Relaxed structures: P42/mnm TaO2(100) on R-3m CuCrO2(11-20)

4 cells of TaO2(100) on 2 of CuCrO2(11-20), with [001] along [1-10-1]; the film is strained by +4.6% and −1.9% in the plane and −2.5% along its normal. The learned potential PET-MAD placed the film on the substrate, for up to three pairs of terminations. DFT then relaxed up to 6 Å on each side of the interface, with the rest of the substrate held and the rest of the film rigid, and the same atoms of each slab alone.

The slab of R-3m CuCrO2(11-20) alone (26 Cr, 26 Cu and 52 O atoms), relaxed in r2SCAN+rVV10:
104
Lattice="1.6421 5.7314 0 -10.1182 0 0 0 0 32" pbc="T T F"
O -7.774 1.85 7.084
O -2.715 1.85 7.084
O -5.755 3.868 7.079
O -0.696 3.868 7.079
Cu -5.943 5.724 7.216
Cu -0.884 5.724 7.216
Cr -9.296 2.858 7.274
Cr -4.237 2.858 7.274
Cr -6.767 2.863 8.465
Cr -1.708 2.863 8.465
O -5.132 1.826 8.626
O -0.073 1.826 8.626
O -8.401 3.898 8.623
O -3.342 3.898 8.623
Cu -3.421 5.728 8.698
Cu 1.638 5.728 8.698
O -7.62 1.856 10.057
O -2.561 1.856 10.057
Cr -9.297 2.864 10.108
Cr -4.237 2.864 10.108
O -5.912 3.872 10.054
O -0.853 3.872 10.054
Cu -5.94 5.73 10.069
Cu -0.88 5.73 10.069
Cr -6.768 2.867 11.526
Cr -1.709 2.867 11.526
O -5.081 1.849 11.569
O -0.021 1.849 11.569
O -8.453 3.882 11.568
O -3.394 3.882 11.568
Cu -3.417 5.731 11.569
Cu 1.643 5.731 11.569
Cu -7.589 0 13.032
Cu -2.53 0 13.032
O -7.597 1.839 13.032
O -2.538 1.839 13.032
Cr -4.238 2.866 13.032
Cr 0.821 2.866 13.032
O -5.938 3.892 13.032
O -0.879 3.892 13.032
Cu -5.059 0 14.516
Cu 0 0 14.516
O -5.068 1.839 14.516
O -0.008 1.839 14.516
Cr -6.768 2.866 14.516
Cr -1.708 2.866 14.516
O -8.468 3.892 14.516
O -3.409 3.892 14.516
Cu -7.589 0 16.001
Cu -2.53 0 16.001
O -7.597 1.839 16.001
O -2.538 1.839 16.001
Cr -4.238 2.866 16.001
Cr 0.821 2.866 16.001
O -5.938 3.892 16.001
O -0.879 3.892 16.001
Cu -5.059 0 17.485
Cu 0 0 17.485
O -5.068 1.839 17.485
O -0.008 1.839 17.485
Cr -6.768 2.866 17.485
Cr -1.708 2.866 17.485
O -8.468 3.892 17.485
O -3.409 3.892 17.485
Cu -7.589 0 18.97
Cu -2.53 0 18.97
O -7.597 1.839 18.97
O -2.538 1.839 18.97
Cr -4.238 2.866 18.97
Cr 0.821 2.866 18.97
O -5.938 3.892 18.97
O -0.879 3.892 18.97
O -5.068 1.839 20.448
O -0.009 1.839 20.448
O -8.468 3.892 20.449
O -3.409 3.892 20.449
Cu -5.06 0 20.452
Cu 0 0 20.453
Cr -6.768 2.865 20.467
Cr -1.709 2.865 20.467
O -7.598 1.848 21.942
O -2.539 1.848 21.942
Cr -4.239 2.866 21.903
Cr 0.82 2.866 21.903
O -5.939 3.883 21.943
O -0.88 3.883 21.943
Cu -7.59 0 21.958
Cu -2.531 0 21.958
Cu -5.061 0 23.369
Cu -0.002 0 23.369
O -5.078 1.838 23.404
O -0.019 1.838 23.404
O -8.461 3.893 23.404
O -3.402 3.893 23.404
Cr -6.769 2.866 23.502
Cr -1.71 2.866 23.502
Cu -7.591 0 24.714
Cu -2.532 0 24.714
Cr -4.24 2.866 24.744
Cr 0.819 2.866 24.744
O -7.708 1.813 24.86
O -2.649 1.813 24.86
O -5.831 3.918 24.86
O -0.772 3.918 24.86

The strained slab of P42/mnm TaO2(100) alone (40 O and 20 Ta atoms), relaxed in r2SCAN+rVV10:
60
Lattice="1.6421 5.7314 0 -10.1182 0 0 0 0 25.6" pbc="T T F"
O -3.213 2.33 6.845
O -8.767 0.883 6.911
O -8.008 3.611 6.925
O -2.473 4.984 6.859
Ta -3.319 0.696 7.773
Ta -7.263 5.03 7.921
Ta -7.644 2.036 8.165
Ta -2.256 3.49 8.226
O -7.208 0.114 8.642
O -1.721 1.571 8.644
O -6.253 3.415 8.622
O -0.792 4.816 8.637
O -4.526 1.084 9.146
O -9.025 2.474 9.322
O -8.413 5.4 9.345
O -3.632 3.921 9.379
Ta -6.037 0.152 10.283
Ta -0.563 1.579 10.295
Ta -5.31 2.7 10.27
Ta 0.166 4.13 10.285
O -2.032 0.29 11.232
O -5.852 4.586 11.232
O -6.736 1.733 11.395
O -1.251 3.159 11.42
O -9.442 0.981 11.748
O -3.953 2.421 11.72
O -3.131 5.304 11.721
O -8.606 3.887 11.751
Ta -3.384 0.711 12.743
Ta -8.033 2.144 12.743
Ta -2.563 3.577 12.743
Ta -7.212 5.01 12.743
O -7.461 0.426 13.742
O -1.992 1.858 13.742
O -6.64 3.291 13.742
O -1.171 4.724 13.742
O -4.686 1.129 14.207
O -9.335 2.562 14.207
O -3.865 3.995 14.207
O -8.514 5.428 14.207
Ta -6.15 0.004 15.165
Ta -0.68 1.437 15.165
Ta -5.329 2.87 15.165
Ta 0.141 4.303 15.165
O -2.177 0.32 16.154
O -6.826 1.753 16.154
O -1.356 3.186 16.154
O -6.005 4.619 16.154
O -9.691 1.084 16.827
O -4.221 2.517 16.827
O -8.87 3.95 16.827
O -3.4 5.383 16.827
Ta -3.441 0.739 17.512
Ta -8.089 2.172 17.512
Ta -2.62 3.604 17.512
Ta -7.268 5.037 17.512
O -8.079 0.619 18.685
O -2.609 2.052 18.685
O -7.258 3.484 18.685
O -1.788 4.917 18.685
